Relaxed surfaces of Nb5Te4 (I4/m)

Miller indices refer to the conventional cell with roughly a = 10.2 Å, c = 3.7 Å. A slab's termination, or an adsorbate's site, needn't be the most stable one. Unless it was free, the lattice is the bulk crystal's, which may come from another functional.

A (110) slab (10 Nb and 8 Te atoms), relaxed in RPBE:
18
Lattice="3.7204 0 0 1.8602 7.4082 0 0 0 27.3198" pbc="T T F"
Te 1.861 5.973 7.394
Te 3.722 2.792 7.946
Nb 1.862 0.677 8.102
Nb 3.722 5.178 9.482
Nb 1.861 7.372 10.076
Nb 1.861 2.274 10.215
Te 1.861 4.857 11.653
Nb 3.721 6.977 12.323
Te 3.721 1.724 12.436
Te 3.719 5.684 14.884
Nb 3.72 0.432 14.997
Te 1.859 2.551 15.667
Nb 1.859 5.134 17.105
Nb 1.859 0.037 17.244
Nb 3.719 2.23 17.838
Nb 1.859 6.731 19.218
Te 3.719 4.616 19.374
Te 1.859 1.435 19.925

A (110) slab with H added as an adsorbate (1 H, 20 Nb and 16 Te atoms), relaxed in RPBE with the first 18 atoms held:
37
Lattice="7.4408 0 0 1.8602 7.4082 0 0 0 27.3198" pbc="T T F"
Te 1.861 5.973 6.144
Te 5.582 5.973 6.144
Te 3.722 2.792 6.696
Te 7.442 2.792 6.696
Nb 1.862 0.677 6.852
Nb 5.582 0.677 6.852
Nb 3.722 5.178 8.232
Nb 7.442 5.178 8.232
Nb 1.861 7.372 8.826
Nb 5.582 7.372 8.826
Nb 1.861 2.274 8.965
Nb 5.582 2.274 8.965
Te 1.861 4.857 10.403
Te 5.582 4.857 10.403
Nb 3.721 6.977 11.073
Nb 7.441 6.977 11.073
Te 3.721 1.724 11.186
Te 7.442 1.724 11.186
Te 7.439 5.718 13.546
Te 3.71 5.648 13.668
Nb 3.629 0.461 13.759
Nb 7.524 0.452 13.8
Te 5.592 2.583 14.33
Te 1.844 2.534 14.629
Nb 1.69 5.172 15.743
Nb 5.744 5.125 15.759
Nb 5.541 0.068 15.906
Nb 3.77 7.393 16.065
Nb 7.189 2.24 16.658
Nb 3.966 2.313 16.653
Te 3.738 4.942 17.856
Nb 5.856 6.979 18.026
Te 7.45 4.662 18.071
Nb 9.052 6.988 18.092
Te 1.897 1.474 18.627
Te 5.546 1.732 19.004
H 9.053 6.634 19.874

A (110) slab (20 Nb and 16 Te atoms), relaxed in RPBE with the first 18 atoms held:
36
Lattice="7.4408 0 0 1.8602 7.4082 0 0 0 27.3198" pbc="T T F"
Te 1.861 5.973 6.144
Te 5.582 5.973 6.144
Te 3.722 2.792 6.696
Te 7.442 2.792 6.696
Nb 1.862 0.677 6.852
Nb 5.582 0.677 6.852
Nb 3.722 5.178 8.232
Nb 7.442 5.178 8.232
Nb 1.861 7.372 8.826
Nb 5.582 7.372 8.826
Nb 1.861 2.274 8.965
Nb 5.582 2.274 8.965
Te 1.861 4.857 10.403
Te 5.582 4.857 10.403
Nb 3.721 6.977 11.073
Nb 7.441 6.977 11.073
Te 3.721 1.724 11.186
Te 7.442 1.724 11.186
Te 7.435 5.697 13.539
Nb 3.601 0.432 13.735
Te 3.711 5.612 13.659
Nb 7.54 0.432 13.769
Te 5.588 2.543 14.343
Te 1.852 2.509 14.636
Nb 5.739 5.098 15.764
Nb 1.698 5.182 15.751
Nb 5.544 0.032 15.884
Nb 3.75 7.358 16.071
Nb 7.211 2.147 16.664
Nb 3.962 2.228 16.675
Te 3.731 4.898 17.87
Nb 5.849 6.925 18.015
Nb 9.045 6.944 18.012
Te 7.451 4.614 18.084
Te 1.884 1.399 18.677
Te 5.555 1.657 19.027

A (110) slab with N added as an adsorbate (1 N, 20 Nb and 16 Te atoms), relaxed in RPBE with the first 18 atoms held:
37
Lattice="7.4408 0 0 1.8602 7.4082 0 0 0 27.3198" pbc="T T F"
Te 1.861 5.973 6.144
Te 5.582 5.973 6.144
Te 3.722 2.792 6.696
Te 7.442 2.792 6.696
Nb 1.862 0.677 6.852
Nb 5.582 0.677 6.852
Nb 3.722 5.178 8.232
Nb 7.442 5.178 8.232
Nb 1.861 7.372 8.826
Nb 5.582 7.372 8.826
Nb 1.861 2.274 8.965
Nb 5.582 2.274 8.965
Te 1.861 4.857 10.403
Te 5.582 4.857 10.403
Nb 3.721 6.977 11.073
Nb 7.441 6.977 11.073
Te 3.721 1.724 11.186
Te 7.442 1.724 11.186
Te 7.448 5.66 13.49
Te 3.724 5.792 13.637
Nb 7.253 0.522 13.825
Nb 3.903 0.512 13.934
Te 1.83 2.523 14.438
Te 5.605 2.639 14.709
Nb 1.684 5.168 15.676
Nb 5.781 5.324 15.701
Nb 1.756 0.016 16.033
Nb 5.669 0.073 16.156
Nb 3.481 2.121 16.749
Nb 7.673 2.339 16.817
Te 3.733 4.817 17.662
Te 7.471 5.094 18.051
Nb 2.197 7.161 18.334
Nb 5.272 7.167 18.259
Te 5.594 1.58 18.833
Te 1.877 2.173 19.112
N 3.742 7.395 19.56

A (110) slab with N added as an adsorbate (1 N, 20 Nb and 16 Te atoms), relaxed in RPBE with the first 18 atoms held:
37
Lattice="7.4408 0 0 1.8602 7.4082 0 0 0 27.3198" pbc="T T F"
Te 1.861 5.973 6.144
Te 5.582 5.973 6.144
Te 3.722 2.792 6.696
Te 7.442 2.792 6.696
Nb 1.862 0.677 6.852
Nb 5.582 0.677 6.852
Nb 3.722 5.178 8.232
Nb 7.442 5.178 8.232
Nb 1.861 7.372 8.826
Nb 5.582 7.372 8.826
Nb 1.861 2.274 8.965
Nb 5.582 2.274 8.965
Te 1.861 4.857 10.403
Te 5.582 4.857 10.403
Nb 3.721 6.977 11.073
Nb 7.441 6.977 11.073
Te 3.721 1.724 11.186
Te 7.442 1.724 11.186
Te 3.724 5.728 13.516
Te 7.452 5.795 13.647
Nb 3.626 0.532 13.829
Nb 7.537 0.528 13.923
Te 5.575 2.583 14.369
Te 1.88 2.658 14.586
Nb 5.404 5.131 15.653
Nb 2.055 5.334 15.723
Nb 5.465 0.064 16.05
Nb 1.977 0.086 16.128
Nb 7.272 2.134 16.615
Nb 3.904 2.405 16.635
Te 7.43 4.854 17.705
Te 3.751 4.975 17.997
Nb 9.173 7.093 18.037
Te 1.898 1.656 18.683
Nb 5.809 6.957 18.732
Te 5.626 1.822 18.919
N 5.786 6.615 20.404

A (110) slab (20 Nb and 16 Te atoms), relaxed in RPBE with the first 18 atoms held:
36
Lattice="7.4408 0 0 1.8602 7.4082 0 0 0 27.3198" pbc="T T F"
Te 1.861 5.973 6.144
Te 5.582 5.973 6.144
Te 3.722 2.792 6.696
Te 7.442 2.792 6.696
Nb 1.862 0.677 6.852
Nb 5.582 0.677 6.852
Nb 3.722 5.178 8.232
Nb 7.442 5.178 8.232
Nb 1.861 7.372 8.826
Nb 5.582 7.372 8.826
Nb 1.861 2.274 8.965
Nb 5.582 2.274 8.965
Te 1.861 4.857 10.403
Te 5.582 4.857 10.403
Nb 3.721 6.977 11.073
Nb 7.441 6.977 11.073
Te 3.721 1.724 11.186
Te 7.442 1.724 11.186
Te 7.453 5.656 13.482
Te 3.716 5.754 13.608
Nb 7.257 0.517 13.821
Nb 3.898 0.492 13.953
Te 1.84 2.507 14.458
Te 5.609 2.625 14.77
Nb 1.69 5.187 15.667
Nb 5.764 5.396 15.696
Nb 3.61 7.39 15.995
Nb 5.683 0.095 16.24
Nb 3.476 2.088 16.796
Nb 7.705 2.221 16.853
Te 3.719 4.847 17.723
Te 7.48 5.051 18.029
Nb 5.346 7.134 18.142
Nb 2.135 7.152 18.209
Te 5.586 1.597 18.885
Te 1.895 1.828 19.255
